Relaxed structures: P63/mcm Sc5Ge3(0001) on Im-3m W(111)

1 cell of Sc5Ge3(0001) on 3 of W(111), with [2-1-10] along [1-21]; the film is strained by −2.4% and −2.4% in the plane and +1.4% along its normal. The learned potential PET-MAD placed the film on the substrate, for up to three pairs of terminations. DFT then relaxed up to 6 Å on each side of the interface, with the rest of the substrate held and the rest of the film rigid, and the same atoms of each slab alone.

The interface (12 Ge, 20 Sc and 39 W atoms), relaxed in r2SCAN+rVV10:
71
Lattice="0 7.7376 0 -6.7009 -3.8688 0 0 0 35.84" pbc="T T F"
W -4.463 -0.004 6.974
W -6.696 3.865 6.974
W -2.229 3.865 6.974
W -6.694 1.286 7.705
W -2.227 1.286 7.705
W -4.461 5.154 7.705
W -6.697 -1.295 8.492
W -4.463 2.573 8.492
W -2.229 6.442 8.492
W -4.463 -0.002 9.462
W -6.697 3.867 9.462
W -2.23 3.867 9.462
W -6.698 1.288 10.378
W -2.231 1.288 10.378
W -4.464 5.157 10.378
W -6.699 -1.29 11.288
W -4.465 2.579 11.288
W -2.232 6.447 11.288
W -4.467 0 12.211
W 0 0 12.211
W -2.234 3.869 12.211
W -4.469 -2.58 13.134
W -2.234 1.29 13.133
W 0 5.16 13.134
W -2.235 -1.29 14.024
W -4.469 2.58 14.026
W 0 2.58 14.024
W -4.461 0.004 14.945
W -0.007 0.004 14.945
W -2.235 3.861 14.945
W -4.467 -2.578 15.835
W -2.235 1.29 15.847
W -0.001 5.157 15.835
W -6.695 -1.285 16.787
W -4.474 2.583 16.788
W -2.235 6.44 16.787
W -4.345 0.073 17.625
W -0.128 0.073 17.62
W -2.236 3.726 17.625
Sc -4.468 -2.577 18.685
Sc -0.003 5.157 18.685
Sc -2.239 -0.642 20.036
Sc -3.91 2.256 20.032
Sc -0.565 2.258 20.036
Ge -4.883 -0.235 20.274
Ge -6.295 3.633 20.273
Ge -2.239 4.345 20.275
Sc -4.472 -2.577 21.722
Sc -0.005 5.159 21.722
Sc -3.841 0.365 23.117
Sc -0.636 0.366 23.115
Sc -2.238 3.141 23.116
Ge -6.283 -1.043 23.199
Ge -4.896 2.825 23.199
Ge -2.24 5.96 23.2
Sc -4.473 -2.579 24.689
Sc -0.006 5.159 24.689
Sc -2.239 -0.579 26.124
Ge -4.878 -0.232 26.143
Sc -3.859 2.227 26.125
Sc -0.617 2.229 26.125
Ge -6.302 3.638 26.145
Ge -2.24 4.34 26.147
Sc -4.477 -2.575 27.734
Sc -0.007 5.159 27.734
Ge -6.381 -1.099 28.977
Sc -3.979 0.287 28.966
Sc -0.5 0.286 28.968
Ge -4.801 2.77 28.97
Sc -2.241 3.301 28.968
Ge -2.24 6.072 28.968

The strained slab of P63/mcm Sc5Ge3(0001) alone (12 Ge and 20 Sc atoms), relaxed in r2SCAN+rVV10:
32
Lattice="0 7.7376 0 -6.7009 -3.8688 0 0 0 24" pbc="T T F"
Sc -4.482 -2.582 6.831
Sc -0.011 5.161 6.831
Ge -4.915 -0.251 8.152
Ge -6.28 3.618 8.156
Ge -2.247 4.371 8.152
Sc -2.247 -0.618 8.57
Sc -3.899 2.244 8.566
Sc -0.595 2.244 8.569
Sc -4.482 -2.579 9.809
Sc -0.014 5.159 9.809
Ge -6.297 -1.048 11.313
Ge -4.899 2.82 11.312
Ge -2.248 5.966 11.313
Sc -3.863 0.357 11.4
Sc -0.632 0.357 11.399
Sc -2.248 3.155 11.399
Sc -4.481 -2.58 12.845
Sc -0.014 5.158 12.845
Sc -2.246 -0.581 14.28
Ge -4.885 -0.233 14.299
Sc -3.867 2.225 14.281
Sc -0.625 2.228 14.282
Ge -6.309 3.636 14.302
Ge -2.248 4.338 14.303
Sc -4.484 -2.576 15.891
Sc -0.015 5.158 15.89
Ge -6.389 -1.101 17.134
Sc -3.987 0.286 17.123
Sc -0.508 0.285 17.125
Ge -4.809 2.769 17.127
Sc -2.249 3.299 17.124
Ge -2.247 6.07 17.125

The interface (12 Ge, 20 Sc and 39 W atoms), relaxed in r2SCAN+rVV10:
71
Lattice="0 7.7376 0 -6.7009 -3.8688 0 0 0 35.84" pbc="T T F"
W -4.463 -0.004 6.633
W -6.696 3.865 6.633
W -2.229 3.865 6.633
W -6.694 1.286 7.363
W -2.227 1.286 7.363
W -4.461 5.154 7.363
W -6.697 -1.295 8.151
W -4.463 2.573 8.151
W -2.229 6.442 8.151
W -4.463 -0.002 9.121
W -6.697 3.867 9.121
W -2.23 3.867 9.121
W -6.698 1.288 10.036
W -2.231 1.288 10.036
W -4.464 5.157 10.036
W -6.699 -1.29 10.946
W -4.465 2.579 10.946
W -2.232 6.447 10.946
W -4.467 0 11.869
W 0 0 11.869
W -2.234 3.869 11.869
W -4.471 -2.577 12.799
W -6.698 1.292 12.799
W -2.234 1.286 12.799
W -6.692 -1.295 13.68
W -2.234 -1.277 13.68
W -4.478 2.574 13.68
W -2.233 3.869 14.53
W -4.468 0.001 14.647
W 0 0 14.647
W -4.49 -2.565 15.535
W -6.678 1.303 15.536
W -2.233 1.264 15.535
W -6.685 -1.298 16.425
W -2.235 -1.271 16.424
W -4.483 2.572 16.424
W -2.235 3.87 16.993
W -4.469 0.001 17.402
W -0.001 0.002 17.402
Sc -2.235 1.832 18.743
Sc -4.005 4.892 18.743
Sc -0.47 4.89 18.743
Ge -6.298 -1.522 18.98
Ge -2.236 -0.819 18.977
Ge -4.875 2.347 18.977
Sc -4.469 0.002 20.346
Sc -0.002 0.002 20.346
Ge -4.885 -2.337 21.83
Ge -2.236 0.813 21.83
Ge -6.288 1.532 21.831
Sc -3.853 2.938 21.817
Sc -0.619 2.938 21.816
Sc -2.236 5.738 21.816
Sc -4.468 0.001 23.317
Sc -0.002 0.003 23.317
Sc -2.235 2.018 24.733
Sc -3.838 4.796 24.731
Sc -0.63 4.798 24.73
Ge -6.287 -1.528 24.832
Ge -2.236 -0.806 24.835
Ge -4.885 2.341 24.833
Sc -4.474 0.003 26.331
Sc -0.002 -0.001 26.332
Sc -3.85 2.941 27.587
Sc -0.625 2.944 27.582
Sc -2.238 5.736 27.584
Ge -4.934 -2.309 27.97
Ge -2.237 0.759 27.967
Ge -6.239 1.56 27.977
Sc -4.469 0.001 29.297
Sc -0.006 0.009 29.297

The strained slab of P63/mcm Sc5Ge3(0001) alone (12 Ge and 20 Sc atoms), relaxed in r2SCAN+rVV10:
32
Lattice="0 7.7376 0 -6.7009 -3.8688 0 0 0 24" pbc="T T F"
Ge -6.36 -1.482 6.789
Ge -2.238 -0.884 6.789
Sc -2.238 1.885 6.841
Ge -4.817 2.387 6.79
Sc -3.962 4.871 6.842
Sc -0.513 4.871 6.841
Sc -4.471 0.007 8.063
Sc -0.005 0.007 8.063
Sc -3.856 2.941 9.649
Sc -0.619 2.941 9.649
Sc -2.238 5.745 9.648
Ge -4.895 -2.328 9.685
Ge -2.238 0.807 9.685
Ge -6.281 1.541 9.684
Sc -4.471 0.007 11.168
Sc -0.005 0.007 11.168
Sc -2.238 2.023 12.579
Sc -3.841 4.801 12.578
Sc -0.633 4.803 12.576
Ge -6.289 -1.523 12.678
Ge -2.238 -0.801 12.681
Ge -4.887 2.345 12.679
Sc -4.476 0.008 14.177
Sc -0.004 0.004 14.178
Sc -3.853 2.946 15.433
Sc -0.627 2.948 15.428
Sc -2.24 5.74 15.43
Ge -4.936 -2.305 15.816
Ge -2.239 0.763 15.813
Ge -6.241 1.565 15.823
Sc -4.471 0.006 17.143
Sc -0.008 0.014 17.143

The interface (12 Ge, 20 Sc and 39 W atoms), relaxed in r2SCAN+rVV10:
71
Lattice="0 7.7376 0 -6.7009 -3.8688 0 0 0 38.4" pbc="T T F"
W -4.463 -0.004 7.575
W -6.696 3.865 7.575
W -2.229 3.865 7.575
W -6.694 1.286 8.305
W -2.227 1.286 8.305
W -4.461 5.154 8.305
W -6.697 -1.295 9.092
W -4.463 2.573 9.092
W -2.229 6.442 9.092
W -4.463 -0.002 10.062
W -6.697 3.867 10.062
W -2.23 3.867 10.062
W -6.698 1.288 10.978
W -2.231 1.288 10.978
W -4.464 5.157 10.978
W -6.699 -1.29 11.888
W -4.465 2.579 11.888
W -2.232 6.447 11.888
W -4.467 0 12.811
W 0 0 12.811
W -2.234 3.869 12.811
W -4.468 -2.58 13.742
W -2.233 1.29 13.731
W 0 5.159 13.725
W -6.697 -1.295 14.627
W -2.243 -1.29 14.624
W -4.466 2.587 14.626
W -4.457 0.002 15.539
W -0.007 0.007 15.538
W -2.237 3.859 15.538
W -2.235 1.29 16.448
W 0 5.159 16.404
W -4.468 -2.578 16.521
W -6.673 -1.286 17.355
W -4.484 2.601 17.355
W -2.245 6.422 17.354
W -4.354 0.052 18.189
W -0.108 0.079 18.188
W -2.249 3.743 18.188
Sc -0.004 5.162 19.196
Sc -6.223 -1.61 20.405
Sc -2.765 -1.543 20.401
Sc -4.434 3.168 20.399
Ge -4.532 0.422 20.78
Ge -1.849 3.715 20.78
Ge -0.339 7.483 20.78
Sc -2.24 1.294 22.021
Sc -0.006 5.164 22.184
Sc -6.078 -3.506 23.521
Sc -4.478 -0.72 23.52
Sc -2.865 4.239 23.521
Ge -1.828 -1.023 23.607
Ge -4.452 2.096 23.607
Ge -0.44 2.809 23.606
Sc -2.24 1.294 25.084
Sc -0.006 5.162 25.084
Sc -6.086 -1.648 26.503
Sc -2.864 -1.64 26.503
Sc -4.469 3.304 26.503
Ge -4.496 0.477 26.554
Ge -1.82 3.658 26.554
Ge -0.402 7.487 26.554
Sc -2.24 1.293 27.974
Sc -0.011 5.164 28.179
Sc -4.521 -0.663 29.303
Sc -6.106 4.169 29.309
Sc -2.799 4.247 29.307
Ge -1.877 -0.98 29.559
Ge -4.39 2.116 29.55
Ge -0.453 2.744 29.558
Sc -2.243 1.299 30.91

The strained slab of P63/mcm Sc5Ge3(0001) alone (12 Ge and 20 Sc atoms), relaxed in r2SCAN+rVV10:
32
Lattice="0 7.7376 0 -6.7009 -3.8688 0 0 0 25.6" pbc="T T F"
Sc -0.011 5.161 6.938
Ge -4.524 0.474 8.239
Ge -1.81 3.675 8.245
Ge -0.395 7.463 8.245
Sc -6.153 -1.643 8.549
Sc -2.828 -1.593 8.553
Sc -4.447 3.241 8.551
Sc -2.245 1.292 9.702
Sc -0.006 5.16 9.869
Sc -6.097 -3.519 11.348
Ge -1.838 -1.033 11.299
Ge -4.456 2.104 11.3
Ge -0.433 2.803 11.297
Sc -2.848 4.227 11.349
Sc -4.482 -0.702 11.35
Sc -2.242 1.292 12.809
Sc -0.008 5.159 12.809
Sc -6.088 -1.651 14.229
Sc -2.866 -1.642 14.228
Sc -4.471 3.301 14.229
Ge -4.499 0.474 14.279
Ge -1.823 3.655 14.279
Ge -0.404 7.484 14.279
Sc -2.242 1.29 15.699
Sc -0.013 5.162 15.904
Sc -4.523 -0.666 17.029
Sc -6.108 4.167 17.034
Sc -2.802 4.244 17.032
Ge -1.879 -0.982 17.285
Ge -4.393 2.113 17.275
Ge -0.455 2.741 17.283
Sc -2.245 1.296 18.635
